Relaxed surfaces of SiTaSb (P4/nmm)

Miller indices refer to the conventional cell with roughly a = 3.6 Å, c = 8.2 Å. A slab's termination, or an adsorbate's site, needn't be the most stable one. Unless it was free, the lattice is the bulk crystal's, which may come from another functional.

A (001) slab (4 Sb, 4 Si and 4 Ta atoms), relaxed in r2SCAN:
12
Lattice="3.658 0 0 0 3.658 0 0 0 29.309" pbc="T T F"
Sb 2.744 2.744 7.33
Ta 0.915 0.915 8.642
Si 2.744 0.915 10.561
Si 0.915 2.744 10.561
Ta 2.744 2.744 12.522
Sb 0.915 0.915 13.712
Sb 2.744 2.744 15.597
Ta 0.915 0.915 16.787
Si 2.744 0.915 18.748
Si 0.915 2.744 18.748
Ta 2.744 2.744 20.667
Sb 0.915 0.915 21.979

A (101) slab (10 Sb, 10 Si and 10 Ta atoms), relaxed in r2SCAN:
30
Lattice="3.658 0 0 0 8.941 0 0 0 30.701" pbc="T T F"
Sb 2.744 1.808 7.371
Si 2.744 6.982 7.949
Ta 0.915 8.82 8.695
Ta 2.744 4.52 8.832
Si 0.915 6.287 9.513
Sb 0.915 2.646 9.804
Sb 2.744 0.216 10.793
Si 2.744 5.557 11.197
Ta 2.744 3.04 12.043
Ta 0.915 7.336 12.017
Si 0.915 4.806 12.845
Sb 0.915 1.217 13.221
Sb 2.744 7.688 14.142
Si 2.744 4.072 14.512
Ta 0.915 5.848 15.316
Ta 2.744 1.557 15.385
Si 0.915 3.334 16.189
Sb 0.915 8.658 16.559
Sb 2.744 6.188 17.48
Si 2.744 2.599 17.856
Ta 2.744 0.069 18.684
Ta 0.915 4.365 18.658
Si 0.915 1.848 19.504
Sb 0.915 7.189 19.908
Sb 2.744 4.759 20.897
Si 2.744 1.118 21.188
Ta 0.915 2.885 21.869
Ta 2.744 7.526 22.005
Si 0.915 0.424 22.752
Sb 0.915 5.597 23.33

A (113) slab (12 Sb, 12 Si and 12 Ta atoms), relaxed in r2SCAN:
36
Lattice="5.1733 0 0 2.5866 11.2594 0 0 0 26.7047" pbc="T T F"
Sb 5.173 3.262 7.487
Ta 2.587 3.384 8.554
Sb 5.173 8.618 8.721
Si 3.87 5.695 8.801
Si 6.477 5.695 8.801
Sb 2.587 0.671 9.178
Ta 2.587 7.867 9.174
Ta 5.173 1.867 10.157
Si 1.312 4.068 10.698
Si 3.861 4.068 10.698
Sb 2.587 10.358 10.905
Ta 5.173 6.346 11.03
Sb 2.587 7.265 11.801
Ta 2.587 0.057 11.972
Si 1.282 2.317 12.458
Si 3.891 2.317 12.458
Sb 5.173 8.668 12.905
Ta 2.587 4.612 12.956
Ta 2.587 9.557 13.748
Sb 5.173 5.501 13.8
Si 1.304 0.592 14.247
Si 3.869 0.592 14.247
Ta 5.173 2.852 14.732
Sb 2.587 6.904 14.904
Ta 5.173 7.823 15.675
Sb 2.587 3.811 15.8
Si 3.861 10.101 16.007
Si 6.485 10.101 16.007
Ta 2.587 1.042 16.548
Sb 5.173 2.238 17.527
Ta 2.587 6.302 17.531
Si 3.87 8.474 17.903
Si 6.477 8.474 17.903
Sb 5.173 5.551 17.984
Ta 2.587 10.785 18.151
Sb 5.173 10.907 19.218

A (111) slab (10 Sb, 10 Si and 10 Ta atoms), relaxed in r2SCAN:
30
Lattice="5.1733 0 0 2.5866 8.5586 0 0 0 26.0523" pbc="T T F"
Sb 2.587 2.273 7.448
Ta 5.173 1.314 7.695
Si 3.867 7.708 8.148
Si 6.48 7.708 8.148
Sb 5.173 4.492 8.193
Ta 2.587 5.473 8.81
Ta 2.587 0.654 9.959
Sb 5.173 1.86 10.307
Si 3.867 6.975 10.575
Si 6.48 6.975 10.575
Sb 2.587 3.549 10.783
Ta 5.173 4.727 11.185
Ta 2.587 8.459 12.423
Sb 2.587 1.04 12.741
Si 3.885 6.213 13.026
Si 6.461 6.213 13.026
Sb 5.173 2.828 13.312
Ta 2.587 3.967 13.629
Ta 5.173 7.7 14.867
Sb 5.173 0.32 15.269
Si 3.867 5.451 15.478
Si 6.48 5.451 15.478
Sb 2.587 2.008 15.745
Ta 5.173 3.214 16.093
Ta 2.587 6.954 17.242
Si 3.867 4.719 17.904
Si 6.48 4.719 17.904
Sb 5.173 7.935 17.859
Ta 2.587 2.554 18.358
Sb 5.173 1.595 18.605

A (302) slab (18 Sb, 18 Si and 18 Ta atoms), relaxed in r2SCAN:
54
Lattice="3.658 0 0 0 25.5453 0 0 0 26.5449" pbc="T T F"
Sb 2.744 2.241 7.446
Sb 2.744 19.006 8.511
Si 2.744 24.152 8.491
Ta 2.744 5.045 8.573
Ta 0.915 0.511 9.003
Si 0.915 6.82 8.966
Si 2.744 15.343 9.548
Sb 2.744 10.117 9.599
Ta 2.744 21.842 9.669
Sb 0.915 3.355 9.755
Ta 0.915 17.253 10.067
Si 0.915 23.682 10.142
Si 2.744 6.474 10.659
Ta 2.744 13.029 10.739
Sb 0.915 20.096 10.838
Sb 2.744 1.126 11.066
Ta 0.915 8.389 11.138
Si 0.915 14.865 11.196
Ta 2.744 4.089 11.884
Sb 0.915 11.25 11.87
Si 2.744 23.184 11.895
Sb 2.744 17.847 12.127
Si 0.915 5.974 12.386
Ta 0.915 25.034 12.507
Si 2.744 14.361 12.953
Ta 2.744 20.78 12.978
Sb 2.744 9.004 13.217
Sb 0.915 2.438 13.328
Ta 0.915 16.208 13.567
Si 0.915 22.627 13.592
Ta 2.744 11.954 14.038
Si 2.744 5.469 14.159
Sb 0.915 19.141 14.418
Si 0.915 13.803 14.65
Sb 2.744 0.192 14.675
Ta 0.915 7.353 14.661
Si 2.744 22.123 15.349
Ta 2.744 3.054 15.407
Sb 0.915 10.316 15.479
Sb 2.744 16.892 15.707
Ta 0.915 23.959 15.806
Si 0.915 4.969 15.886
Si 2.744 13.306 16.403
Ta 2.744 19.735 16.478
Sb 2.744 8.087 16.79
Sb 0.915 1.326 16.946
Ta 0.915 15.146 16.876
Si 0.915 21.645 16.996
Ta 2.744 10.932 17.542
Si 2.744 4.622 17.579
Ta 0.915 6.398 17.972
Sb 0.915 17.982 18.034
Si 0.915 12.836 18.054
Sb 0.915 9.201 19.099

A (203) slab (14 Sb, 14 Si and 14 Ta atoms), relaxed in r2SCAN:
42
Lattice="3.658 0 0 0 19.6639 0 0 0 25.5238" pbc="T T F"
Sb 2.744 3.181 7.639
Si 2.744 19.071 7.667
Ta 2.744 16.578 8.207
Sb 0.915 14.478 8.522
Ta 0.915 1.114 8.659
Sb 2.744 11.739 8.855
Si 2.744 8.134 9.026
Si 0.915 18.178 9.132
Ta 2.744 5.582 9.512
Ta 0.915 9.811 10.056
Sb 0.915 3.592 10.189
Si 0.915 7.217 10.47
Si 2.744 17.152 10.654
Sb 2.744 1.051 10.809
Ta 2.744 14.495 10.836
Sb 0.915 12.407 11.505
Ta 0.915 18.726 11.771
Si 2.744 6.248 12.02
Si 0.915 16.081 12.048
Sb 2.744 9.86 12.178
Ta 2.744 3.631 12.423
Ta 0.915 7.867 13.101
Sb 0.915 1.638 13.346
Si 0.915 5.25 13.504
Si 2.744 15.081 13.476
Ta 2.744 12.436 13.753
Sb 2.744 18.755 14.019
Sb 0.915 10.447 14.715
Ta 0.915 16.667 14.688
Si 0.915 14.01 14.87
Si 2.744 4.28 15.054
Sb 2.744 7.906 15.335
Ta 2.744 1.687 15.468
Ta 0.915 5.916 16.012
Si 2.744 12.984 16.392
Si 0.915 3.364 16.498
Sb 0.915 19.422 16.669
Ta 2.744 10.384 16.864
Sb 2.744 16.684 17.002
Ta 0.915 14.584 17.317
Sb 0.915 8.316 17.885
Si 0.915 12.09 17.857

A (112) slab (10 Sb, 10 Si and 10 Ta atoms), relaxed in r2SCAN:
30
Lattice="5.1733 0 0 0 9.6603 0 0 0 24.8007" pbc="T T F"
Sb 0 3.676 7.388
Sb 0 0.419 7.982
Si 1.317 6.816 8.139
Si 3.856 6.816 8.139
Ta 2.587 4.536 8.227
Ta 2.587 9.034 8.176
Sb 2.587 2.051 9.457
Ta 0 3.153 10.234
Ta 0 7.813 10.239
Si 1.3 5.495 10.291
Si 3.873 5.495 10.291
Sb 2.587 8.837 10.856
Sb 0 0.753 11.698
Ta 2.587 1.794 12.366
Si 1.286 4.12 12.4
Si 3.887 4.12 12.4
Ta 2.587 6.445 12.435
Sb 0 7.486 13.103
Sb 2.587 9.063 13.944
Si 1.3 2.745 14.51
Si 3.873 2.745 14.51
Ta 0 0.426 14.562
Ta 0 5.086 14.567
Sb 2.587 6.188 15.344
Ta 2.587 3.703 16.573
Ta 2.587 8.866 16.624
Si 1.317 1.423 16.662
Si 3.856 1.423 16.662
Sb 0 7.821 16.818
Sb 0 4.563 17.413

A (223) slab (18 Sb, 18 Si and 18 Ta atoms), relaxed in r2SCAN:
54
Lattice="5.1733 0 0 2.5866 18.068 0 0 0 24.9083" pbc="T T F"
Sb 2.586 1.443 7.059
Sb 5.173 13.569 7.54
Ta 5.172 0.959 7.621
Si 3.847 16.822 7.911
Si 6.499 16.822 7.911
Ta 2.587 14.586 8.265
Sb 5.173 4.081 8.54
Sb 5.173 10.506 8.474
Ta 2.586 9.534 8.859
Si 1.299 7.335 9.037
Si 3.874 7.335 9.037
Ta 2.587 5.057 9.363
Ta 2.586 0.034 9.831
Sb 2.587 12.316 9.829
Si 3.869 15.813 10.195
Si 6.477 15.813 10.196
Sb 5.173 1.22 10.279
Ta 5.173 13.503 10.433
Sb 2.587 2.821 10.981
Ta 5.173 8.558 11.046
Si 1.31 6.265 11.325
Si 3.863 6.265 11.325
Ta 5.173 3.948 11.538
Sb 2.587 9.649 11.549
Sb 5.173 11.306 12.193
Ta 2.587 17.058 12.17
Si 3.884 14.735 12.454
Si 6.462 14.735 12.454
Sb 2.587 0.096 12.716
Ta 2.587 12.413 12.738
Sb 5.173 1.754 13.36
Ta 2.587 7.454 13.371
Si 1.277 5.138 13.583
Si 3.897 5.138 13.583
Ta 2.587 2.844 13.863
Sb 5.173 8.582 13.927
Ta 5.173 15.967 14.476
Sb 2.587 10.182 14.629
Si 3.869 13.658 14.713
Si 6.477 13.658 14.713
Ta 5.173 11.368 15.078
Sb 2.587 17.154 15.08
Ta 5.173 6.345 15.545
Si 1.287 4.067 15.871
Si 3.885 4.067 15.871
Ta 5.173 1.868 16.049
Sb 2.587 0.896 16.434
Sb 2.587 7.321 16.368
Ta 2.586 14.884 16.644
Si 3.847 12.649 16.997
Si 6.5 12.648 16.997
Ta 2.588 10.444 17.287
Sb 5.173 15.902 17.368
Sb 5.174 9.959 17.849

A (201) slab (12 Sb, 12 Si and 12 Ta atoms), relaxed in r2SCAN:
36
Lattice="3.658 0 0 0 16.7218 0 0 0 26.0257" pbc="T T F"
Sb 2.744 2.522 7.412
Ta 2.744 5.39 8.359
Si 0.915 7.185 8.644
Si 2.744 15.682 8.687
Ta 0.915 0.893 9.074
Sb 2.744 10.505 9.07
Sb 0.915 3.78 9.647
Ta 2.744 13.462 10.029
Si 2.744 6.944 10.354
Si 0.915 15.324 10.367
Ta 0.915 8.881 10.717
Sb 2.744 1.641 11.094
Sb 0.915 11.771 11.273
Ta 2.744 4.646 11.726
Si 0.915 6.555 12.113
Si 2.744 14.946 12.149
Ta 0.915 0.105 12.641
Sb 2.744 9.625 12.754
Sb 0.915 3.096 13.271
Ta 2.744 12.615 13.385
Si 2.744 6.165 13.913
Si 0.915 14.497 13.876
Ta 0.915 8.075 14.299
Sb 2.744 0.95 14.753
Sb 0.915 11.079 14.932
Ta 2.744 3.84 15.309
Si 0.915 5.777 15.671
Si 2.744 14.118 15.658
Ta 0.915 15.98 15.997
Sb 2.744 8.941 16.379
Sb 0.915 2.215 16.956
Ta 2.744 11.827 16.952
Si 0.915 13.76 17.338
Si 2.744 5.535 17.382
Ta 0.915 7.331 17.667
Sb 0.915 10.199 18.613

A (103) slab (10 Sb, 10 Si and 10 Ta atoms), relaxed in r2SCAN:
30
Lattice="3.658 0 0 0 13.6745 0 0 0 25.6615" pbc="T T F"
Sb 0.915 12.811 7.375
Ta 2.744 1.204 7.847
Si 2.744 3.805 8.09
Sb 2.744 7.356 8.95
Si 0.915 2.525 9.203
Ta 0.915 5.137 9.507
Sb 0.915 10.091 9.541
Ta 2.744 12.301 9.703
Si 2.744 1.14 10.368
Si 0.915 13.359 11.329
Sb 2.744 4.49 11.538
Sb 0.915 7.153 11.668
Ta 2.744 9.355 11.67
Ta 0.915 2.303 11.868
Si 2.744 11.937 12.346
Si 0.915 10.468 13.316
Ta 2.744 6.427 13.793
Sb 2.744 1.578 13.993
Ta 0.915 13.05 13.991
Sb 0.915 4.241 14.123
Si 2.744 9.046 14.332
Si 0.915 7.591 15.294
Ta 0.915 10.105 15.958
Sb 2.744 12.314 16.12
Ta 2.744 3.594 16.154
Si 2.744 6.206 16.459
Sb 0.915 1.375 16.711
Si 0.915 4.926 17.572
Ta 0.915 7.527 17.815
Sb 2.744 9.594 18.286

A (110) slab (20 Sb, 20 Si and 20 Ta atoms), relaxed in r2SCAN:
60
Lattice="8.1584 0 0 0 10.3465 0 0 0 27.8331" pbc="T T F"
Si 8.065 1.294 7.722
Si 8.065 3.886 7.719
Sb 5.31 2.589 8.416
Sb 2.964 5.192 8.487
Sb 5.16 7.757 8.512
Sb 2.969 10.33 8.473
Ta 1.835 2.586 8.835
Ta 6.221 5.187 8.913
Ta 6.22 10.332 8.903
Ta 1.991 7.762 8.973
Si 8.148 6.478 10.034
Si 8.145 9.043 10.033
Si 8.147 1.284 10.141
Si 8.15 3.89 10.14
Sb 3.194 2.587 11.248
Ta 6.181 2.587 11.345
Ta 1.964 5.177 11.347
Sb 4.957 5.175 11.33
Ta 1.962 10.342 11.332
Sb 4.952 10.345 11.317
Sb 3.205 7.759 11.352
Ta 6.186 7.76 11.361
Si 8.155 1.287 12.643
Si 8.151 3.888 12.638
Si 8.155 6.47 12.606
Si -0.001 9.051 12.612
Sb 3.136 -0.001 13.902
Ta 6.207 0.002 13.908
Ta 1.96 2.588 13.888
Sb 5.005 2.586 13.912
Sb 3.154 5.174 13.921
Ta 6.198 5.171 13.945
Ta 1.952 7.758 13.925
Sb 5.023 7.761 13.931
Si 0.003 1.29 15.227
Si 0.007 3.872 15.195
Si 0.003 6.473 15.19
Si 0.001 9.056 15.221
Ta 1.972 0 16.472
Sb 4.953 0.001 16.481
Sb 3.202 2.584 16.503
Ta 6.194 2.583 16.486
Ta 1.977 5.173 16.488
Sb 3.206 7.761 16.517
Ta 6.196 7.764 16.501
Sb 4.964 5.173 16.585
Si 0.009 3.869 17.693
Si 0.011 6.476 17.692
Si 0.01 1.282 17.799
Si 0.014 9.063 17.8
Ta 1.937 2.573 18.92
Ta 1.938 7.774 18.93
Ta 6.168 10.344 18.86
Ta 6.323 5.173 18.998
Sb 2.998 0.003 19.321
Sb 5.195 2.568 19.347
Sb 2.848 5.171 19.417
Sb 5.189 7.776 19.36
Si 0.093 3.874 20.115
Si 0.093 6.466 20.111

A (304) slab (20 Sb, 20 Si and 20 Ta atoms), relaxed in r2SCAN with the first 24 atoms held:
60
Lattice="3.658 0 0 0 28.5155 0 0 0 25.8891" pbc="T T F"
Sb 0.915 12.73 11.079
Si 0.915 16.351 11.113
Ta 2.744 23.561 11.161
Si 2.744 6.533 11.636
Ta 0.915 27.839 11.588
Sb 2.744 10.154 11.67
Sb 0.915 21.61 12.126
Ta 2.744 3.925 12.208
Si 0.915 25.231 12.16
Ta 0.915 8.203 12.635
Si 2.744 15.413 12.683
Sb 2.744 19.034 12.717
Sb 0.915 1.974 13.172
Si 0.915 5.595 13.206
Ta 2.744 12.804 13.254
Ta 0.915 17.083 13.681
Si 2.744 24.292 13.729
Sb 2.744 27.913 13.763
Sb 0.915 10.853 14.219
Si 0.915 14.474 14.253
Ta 2.744 21.684 14.301
Ta 0.915 25.962 14.728
Si 2.744 4.656 14.776
Sb 2.744 8.277 14.81
Sb 2.744 3.278 7.412
Si 2.744 27.971 7.567
Ta 2.744 25.496 8.225
Ta 0.915 1.237 8.49
Sb 2.744 12.174 8.505
Si 2.744 8.34 8.578
Sb 0.915 23.459 8.845
Si 0.915 27.144 9.034
Ta 2.744 5.793 9.166
Sb 2.744 20.843 9.429
Ta 0.915 10.089 9.546
Si 2.744 17.197 9.639
Sb 0.915 3.821 9.941
Si 0.915 7.474 10.043
Ta 2.744 14.657 10.22
Sb 2.744 1.3 10.623
Ta 0.915 18.925 10.624
Si 2.744 26.171 10.644
Si 0.915 23.352 15.245
Ta 2.744 2.083 15.265
Sb 0.915 19.707 15.266
Ta 0.915 6.35 15.669
Si 2.744 13.533 15.846
Sb 2.744 17.186 15.948
Si 0.915 3.81 16.25
Ta 2.744 10.918 16.343
Sb 0.915 0.165 16.46
Ta 0.915 15.215 16.723
Si 2.744 22.379 16.855
Sb 2.744 26.064 17.044
Si 0.915 12.667 17.311
Sb 0.915 8.834 17.384
Ta 2.744 19.77 17.399
Ta 0.915 24.027 17.664
Si 0.915 21.551 18.322
Sb 0.915 17.729 18.477
